Relaxed surfaces of ScSbS3 (R3m)

Miller indices refer to the conventional cell with roughly a = 3.8 Å, c = 26.7 Å. A slab's termination, or an adsorbate's site, needn't be the most stable one. Unless it was free, the lattice is the bulk crystal's, which may come from another functional.

A (0001) slab (6 S, 2 Sb and 2 Sc atoms), relaxed in r2SCAN+rVV10 with the first 4 atoms held:
10
Lattice="3.7944 0 0 -1.8972 3.2861 0 0 0 30.1949" pbc="T T F"
Sb 0 0 12.216
S 1.897 1.095 13.651
S 0 2.191 16.544
Sc 0 0 17.749
S 0 0 7.497
Sc 1.897 1.095 8.665
S 0 2.191 10.327
S 1.897 1.095 19.399
Sb 0 2.191 21.292
S 0 0 22.739

A (11-20) slab (18 S, 6 Sb and 6 Sc atoms), relaxed in r2SCAN+rVV10 with the first 10 atoms held:
30
Lattice="6.5721 0 0 2.1907 9.0938 0 0 0 24.3861" pbc="T T F"
S 6.572 0.044 11.244
Sb 4.381 1.985 11.244
S 2.191 3.421 11.244
S 6.572 6.313 11.244
Sc 4.381 7.519 11.244
S 3.286 0.044 13.142
Sb 1.095 1.985 13.142
S 5.477 3.421 13.142
S 3.286 6.313 13.142
Sc 7.667 7.519 13.142
Sb 4.135 1.768 7.332
S 2.163 3.128 7.28
S 6.493 6.414 7.287
S 2.404 8.99 7.496
Sc 4.39 7.406 7.746
S 5.375 3.177 8.936
Sb 0.992 1.793 9.052
S 3.381 0.023 9.208
Sc 7.666 7.397 9.193
S 3.295 6.146 9.449
S 6.581 6.146 14.937
S 0.095 0.023 15.178
Sc 4.38 7.397 15.193
Sb 4.278 1.793 15.334
S 2.089 3.177 15.45
Sc 7.676 7.406 16.64
S 5.69 8.99 16.89
Sb 0.849 1.768 17.054
S 5.45 3.128 17.106
S 3.207 6.414 17.099

A (0 1 -1 11) slab (18 S, 6 Sb and 6 Sc atoms), relaxed in r2SCAN+rVV10 with the first 12 atoms held:
30
Lattice="3.7944 0 0 1.8972 15.0955 0 0 0 27.108" pbc="T T F"
S 1.897 13.653 11.409
Sc 1.897 0.158 11.711
S 1.897 8.413 11.74
S 3.794 2.007 12.344
Sb 1.897 4.051 13.234
S 3.794 11.03 13.389
S 3.794 5.79 13.719
Sc 1.897 12.63 13.691
S 3.794 14.48 14.323
Sb 3.794 1.429 15.213
S 1.897 8.407 15.368
S 1.897 3.168 15.699
S 3.794 3.821 7.431
Sc 1.897 5.338 8.067
S 3.794 7.102 8.46
S 1.897 1.1 9.408
Sb 1.897 9.602 9.379
Sc 3.794 2.684 9.677
S 3.794 11.1 9.906
S 1.897 4.511 10.403
Sb 3.794 6.723 11.113
Sc 3.794 9.938 15.686
S 1.897 11.759 16.562
Sb 3.794 13.988 17.3
Sc 1.897 7.279 17.586
S 3.794 5.832 17.699
S 3.794 0.599 17.778
S 3.794 9.268 18.271
Sb 1.897 11.102 19.014
S 3.794 12.941 19.56

A (01-18) slab (18 S, 6 Sb and 6 Sc atoms), relaxed in r2SCAN+rVV10 with the first 10 atoms held:
30
Lattice="3.7944 0 0 0 12.6287 0 0 0 27.8791" pbc="T T F"
S 1.897 5.774 12.183
Sc 0 7.402 12.23
S 1.897 9.328 12.565
Sb 0 11.486 13.123
S 1.897 0.651 13.33
S 0 3.494 14.549
Sc 1.897 5.122 14.596
S 0 7.048 14.931
Sb 1.897 9.206 15.489
S 0 11 15.697
S 1.897 10.202 7.39
Sc 0 11.79 7.742
S 1.897 0.993 7.803
Sb 0 3.711 8.049
S 1.897 5.259 8.447
S 0 7.94 9.8
Sc 1.897 9.536 9.838
S 0 11.461 10.183
Sb 1.897 1.128 10.398
S 0 2.928 10.488
S 1.897 1.096 16.756
Sc 0 2.673 16.933
S 1.897 4.601 17.517
Sb 0 6.985 17.92
S 1.897 8.736 18.148
Sc 1.897 0.359 19.129
S 0 11.54 19.387
S 0 2.377 19.566
Sb 1.897 4.352 20.026
S 0 6.229 20.314
